Relaxed structures: Pt3ZnSb2

In Pt3ZnSb2, a fraction x of the Sb atoms was replaced by Pb. Every composition used one cell of 12 atoms with 4 of these sites, and the atoms and the lattice relaxed.

Pt3ZnSb2 (Cmcm), relaxed in r2SCAN (our DFT code):
{"group": "Cmcm", "cell": {"a": 12.062, "b": 7.009, "c": 5.498}, "sites": [["Pt", "4a", 0, 0, 0], ["Pt", "8e", 0.1618, 0.5, 0], ["Sb", "8g", 0.1646, 0.1699, 0.75], ["Zn", "4c", 0, 0.3391, 0.25]]}

Pt3ZnSb2 (Cmcm), relaxed in PBEsol (our DFT code):
{"group": "Cmcm", "cell": {"a": 11.905, "b": 7.011, "c": 5.472}, "sites": [["Pt", "4a", 0, 0, 0], ["Pt", "8e", 0.1594, 0.5, 0], ["Sb", "8g", 0.166, 0.17, 0.75], ["Zn", "4c", 0, 0.3309, 0.25]]}

Pt3ZnSb2 (Cmcm), relaxed in vdW-DF2 (VASP):
{"group": "Cmcm", "cell": {"a": 12.689, "b": 7.317, "c": 5.744}, "sites": [["Pt", "4a", 0, 0, 0], ["Pt", "8e", 0.1606, 0.5, 0], ["Sb", "8g", 0.164, 0.1692, 0.25], ["Zn", "4c", 0, 0.3439, 0.75]]}

Pt3ZnSb2 (Cmcm), relaxed in r2SCAN+rVV10+SOC (our DFT code):
{"group": "Cmcm", "cell": {"a": 11.934, "b": 7.004, "c": 5.475}, "sites": [["Pt", "4a", 0, 0, 0], ["Pt", "8e", 0.1606, 0.5, 0], ["Sb", "8g", 0.1651, 0.1706, 0.75], ["Zn", "4c", 0, 0.3341, 0.25]]}

Pt3ZnSb2 (Cmcm), relaxed in HSE06 (our DFT code):
{"group": "Cmcm", "cell": {"a": 12.06, "b": 6.986, "c": 5.491}, "sites": [["Pt", "4a", 0, 0, 0], ["Pt", "8e", 0.1647, 0.5, 0], ["Sb", "8g", 0.1639, 0.1707, 0.75], ["Zn", "4c", 0, 0.342, 0.25]]}

Pt3ZnSb2 (Cmcm), relaxed in HSE12+SOC (our DFT code):
{"group": "Cmcm", "cell": {"a": 12.007, "b": 6.984, "c": 5.479}, "sites": [["Pt", "4a", 0, 0, 0], ["Pt", "8e", 0.165, 0.5, 0], ["Sb", "8g", 0.1637, 0.1715, 0.75], ["Zn", "4c", 0, 0.3411, 0.25]]}

Pt6Zn2PbSb3 (Pm), relaxed in PBEsol (our DFT code):
{"group": "Pm", "cell": {"a": 6.864, "b": 5.488, "c": 6.89, "beta": 117.64}, "sites": [["Pb", "1b", 0.994, 0.5, 0.6596], ["Pt", "2c", 0.0005, 0.2484, 0.0122], ["Pt", "2c", 0.3559, 0.2483, 0.6569], ["Pt", "2c", 0.6435, 0.248, 0.331], ["Sb", "1a", 0.0053, 0, 0.3488], ["Sb", "1a", 0.3303, 0, 0.9944], ["Sb", "1b", 0.6611, 0.5, 0.997], ["Zn", "1a", 0.6894, 0, 0.6777], ["Zn", "1b", 0.3201, 0.5, 0.3225]]}

Pt6Zn2PbSb3 (Pm), relaxed in HSE06 (our DFT code):
{"group": "Pm", "cell": {"a": 6.928, "b": 5.508, "c": 6.968, "beta": 118.54}, "sites": [["Pb", "1b", 0.9897, 0.5, 0.6613], ["Pt", "2c", 0.0012, 0.2484, 0.0128], ["Pt", "2c", 0.3495, 0.2483, 0.6631], ["Pt", "2c", 0.6496, 0.2478, 0.3241], ["Sb", "1a", 0.0087, 0, 0.3473], ["Sb", "1a", 0.3279, 0, 0.9972], ["Sb", "1b", 0.6632, 0.5, 0.9938], ["Zn", "1a", 0.6782, 0, 0.6669], ["Zn", "1b", 0.3318, 0.5, 0.3335]]}

Pt3ZnPbSb (Amm2), relaxed in vdW-DF2 (VASP):
{"group": "Amm2", "cell": {"a": 5.754, "b": 12.781, "c": 7.489}, "sites": [["Pb", "4e", 0.5, 0.1637, 0.1711], ["Pt", "4c", 0.2479, 0, 0.9797], ["Pt", "8f", 0.247, 0.1551, 0.5091], ["Sb", "4d", 0, 0.1681, 0.8333], ["Zn", "2a", 0, 0, 0.3339], ["Zn", "2b", 0.5, 0, 0.6615]]}

Pt3ZnPbSb (Amm2), relaxed in r2SCAN+rVV10+SOC (our DFT code):
{"group": "Amm2", "cell": {"a": 5.503, "b": 11.848, "c": 7.131}, "sites": [["Pb", "4e", 0.5, 0.1665, 0.1729], ["Pt", "4c", 0.2472, 0, 0.9862], ["Pt", "8f", 0.2461, 0.1526, 0.5068], ["Sb", "4d", 0, 0.171, 0.8326], ["Zn", "2a", 0, 0, 0.3147], ["Zn", "2b", 0.5, 0, 0.6748]]}

Pt3ZnPbSb (Amm2), relaxed in HSE06 (our DFT code):
{"group": "Amm2", "cell": {"a": 5.524, "b": 11.938, "c": 7.161}, "sites": [["Pb", "4e", 0.5, 0.1645, 0.1745], ["Pt", "4c", 0.2469, 0, 0.9837], ["Pt", "8f", 0.2459, 0.1564, 0.5079], ["Sb", "4d", 0, 0.1705, 0.8323], ["Zn", "2a", 0, 0, 0.3187], ["Zn", "2b", 0.5, 0, 0.669]]}

Pt3ZnPbSb (Amm2), relaxed in HSE12+SOC (our DFT code):
{"group": "Amm2", "cell": {"a": 5.509, "b": 11.899, "c": 7.142}, "sites": [["Pb", "4e", 0.5, 0.1642, 0.1749], ["Pt", "4c", 0.2471, 0, 0.9849], ["Pt", "8f", 0.2459, 0.1574, 0.5073], ["Sb", "4d", 0, 0.1698, 0.8313], ["Zn", "2a", 0, 0, 0.3198], ["Zn", "2b", 0.5, 0, 0.6688]]}

Pt6Zn2Pb3Sb (Pm), relaxed in PBEsol (our DFT code):
{"group": "Pm", "cell": {"a": 6.874, "b": 5.509, "c": 6.903, "beta": 116.55}, "sites": [["Pb", "1a", 0.6671, 0, 0.0083], ["Pb", "1a", 0.9941, 0, 0.6451], ["Pb", "1b", 0.9943, 0.5, 0.3417], ["Pt", "2c", 0.0147, 0.2509, 0.9996], ["Pt", "2c", 0.3607, 0.2525, 0.6547], ["Pt", "2c", 0.6255, 0.252, 0.3456], ["Sb", "1b", 0.3435, 0.5, 0.9935], ["Zn", "1a", 0.2992, 0, 0.3166], ["Zn", "1b", 0.7, 0.5, 0.6949]]}

Pt6Zn2Pb3Sb (Pm), relaxed in HSE06 (our DFT code):
{"group": "Pm", "cell": {"a": 6.946, "b": 5.535, "c": 7.006, "beta": 117.67}, "sites": [["Pb", "1a", 0.6708, 0, 0.0045], ["Pb", "1a", 0.9893, 0, 0.6484], ["Pb", "1b", 0.998, 0.5, 0.3388], ["Pt", "2c", 0.0162, 0.251, 0.0011], ["Pt", "2c", 0.3521, 0.2524, 0.6623], ["Pt", "2c", 0.6324, 0.252, 0.3367], ["Sb", "1b", 0.3405, 0.5, 0.9954], ["Zn", "1a", 0.3111, 0, 0.3282], ["Zn", "1b", 0.6891, 0.5, 0.6845]]}

Pt3ZnPb2 (Cmcm), relaxed in PBEsol (our DFT code):
{"group": "Cmcm", "cell": {"a": 11.601, "b": 7.36, "c": 5.528}, "sites": [["Pb", "8g", 0.1773, 0.1703, 0.75], ["Pt", "4a", 0, 0, 0], ["Pt", "8e", 0.1347, 0.5, 0], ["Zn", "4c", 0, 0.294, 0.25]]}

Pt3ZnPb2 (Cmcm), relaxed in HSE06 (our DFT code):
{"group": "Cmcm", "cell": {"a": 11.855, "b": 7.318, "c": 5.556}, "sites": [["Pb", "8g", 0.1739, 0.1696, 0.75], ["Pt", "4a", 0, 0, 0], ["Pt", "8e", 0.1436, 0.5, 0], ["Zn", "4c", 0, 0.3052, 0.25]]}

Pt3ZnPb2 (Cmcm), relaxed in HSE12+SOC (our DFT code):
{"group": "Cmcm", "cell": {"a": 11.843, "b": 7.268, "c": 5.542}, "sites": [["Pb", "8g", 0.1728, 0.1698, 0.75], ["Pt", "4a", 0, 0, 0], ["Pt", "8e", 0.1459, 0.5, 0], ["Zn", "4c", 0, 0.3081, 0.25]]}
